Relaxed structures: Fm-3m PbTe(100) on P42/mnm SnO2(110)

2 cells of PbTe(100) on 2 of SnO2(110), with [010] along [001]; the film is strained by +3.3% and −1.5% in the plane and +0.1% along its normal. The learned potential PET-MAD placed the film on the substrate, for up to three pairs of terminations. DFT then relaxed up to 6 Å on each side of the interface, with the rest of the substrate held and the rest of the film rigid, and the same atoms of each slab alone.

The interface (48 O, 14 Pb, 24 Sn and 14 Te atoms), relaxed in r2SCAN+rVV10:
100
Lattice="6.4097 0 0 0 6.7203 0 0 0 56" pbc="T T F"
O 3.204 0 7.338
O 6.409 0 7.338
O 1.602 2.111 8.511
O 4.807 2.111 8.511
O 1.602 4.6 8.509
O 4.806 4.6 8.509
Sn 1.602 6.716 8.503
Sn 4.807 6.716 8.503
Sn 3.204 3.356 8.774
Sn 6.409 3.356 8.774
O 0.001 6.716 9.951
O 3.206 6.716 9.951
O -0.001 3.359 10.767
O 3.204 3.359 10.767
O 1.603 1.313 12.044
O 4.807 1.313 12.044
O 1.602 5.403 12.045
O 4.807 5.403 12.045
Sn 0 6.718 11.998
Sn 3.205 6.718 11.998
Sn 1.602 3.358 12.087
Sn 4.807 3.358 12.087
O 0 3.36 13.343
O 3.205 3.36 13.343
O 0 0 14.091
O 3.205 0 14.091
Sn 1.602 0 15.397
Sn 4.807 0 15.397
O 1.602 2.054 15.397
O 4.807 2.054 15.397
Sn 0 3.36 15.397
Sn 3.205 3.36 15.397
O 1.602 4.666 15.397
O 4.807 4.666 15.397
O 0 0 16.703
O 3.205 0 16.703
O 0 3.36 17.451
O 3.205 3.36 17.451
Sn 0 0 18.758
Sn 3.205 0 18.758
O 1.602 1.306 18.758
O 4.807 1.306 18.758
Sn 1.602 3.36 18.758
Sn 4.807 3.36 18.758
O 1.602 5.414 18.758
O 4.807 5.414 18.758
O 0 3.36 20.064
O 3.205 3.36 20.064
O 0 0 20.812
O 3.205 0 20.812
O 1.603 2.048 22.139
O 4.806 2.048 22.139
Sn 0 3.359 22.128
Sn 3.204 3.369 22.119
O 1.595 4.667 22.094
O 4.814 4.667 22.095
Sn 1.585 6.716 22.099
Sn 4.824 6.716 22.1
O 3.204 6.675 23.361
O 0 6.684 23.473
O -0.001 3.405 24.182
O 3.203 3.46 24.163
Sn 3.203 0.021 25.33
O 1.634 1.307 25.439
O 4.772 1.308 25.433
Sn 1.608 3.385 25.521
Sn 4.8 3.384 25.52
Sn 6.407 0.035 25.575
O 1.648 5.466 25.635
O 4.756 5.465 25.635
O 3.204 3.166 26.758
O 6.408 3.46 26.782
Te 6.393 0.596 28.438
Pb 3.186 1.85 28.834
Pb 6.393 4.34 29.067
Te 3.172 4.844 29.291
Te 3.155 1.496 32.265
Pb 3.156 4.985 32.315
Te 6.361 4.878 32.414
Pb 6.362 1.312 32.494
Pb 3.157 1.472 35.591
Te 6.362 1.472 35.591
Te 3.157 4.832 35.591
Pb 6.362 4.832 35.591
Te 3.157 1.472 38.848
Pb 6.362 1.472 38.848
Pb 3.157 4.832 38.848
Te 6.362 4.832 38.848
Pb 3.157 1.472 42.105
Te 6.362 1.472 42.105
Te 3.157 4.832 42.105
Pb 6.362 4.832 42.105
Te 3.162 1.454 45.397
Te 6.366 4.814 45.397
Pb 6.366 1.474 45.497
Pb 3.162 4.834 45.497
Pb 3.153 1.495 48.462
Pb 6.358 4.856 48.462
Te 6.361 1.46 48.613
Te 3.156 4.82 48.613

The strained slab of Fm-3m PbTe(100) alone (14 Pb and 14 Te atoms), relaxed in r2SCAN+rVV10:
28
Lattice="6.4097 0 0 0 6.7203 0 0 0 33.6" pbc="T T F"
Te 6.346 1.389 7.04
Te 3.144 4.75 7.041
Pb 3.141 1.647 7.176
Pb 6.347 5.017 7.18
Te 3.15 1.405 10.247
Pb 6.356 1.477 10.173
Pb 3.152 4.825 10.172
Te 6.358 4.764 10.25
Pb 3.147 1.488 13.538
Te 6.352 1.488 13.538
Te 3.147 4.849 13.538
Pb 6.352 4.849 13.538
Te 3.147 1.488 16.795
Pb 6.352 1.488 16.795
Pb 3.147 4.849 16.795
Te 6.352 4.849 16.795
Pb 3.147 1.488 20.052
Te 6.352 1.488 20.052
Te 3.147 4.849 20.052
Pb 6.352 4.849 20.052
Te 3.151 1.471 23.344
Te 6.356 4.831 23.344
Pb 6.356 1.491 23.444
Pb 3.152 4.851 23.444
Pb 3.143 1.512 26.409
Pb 6.348 4.872 26.409
Te 6.351 1.477 26.56
Te 3.146 4.837 26.56
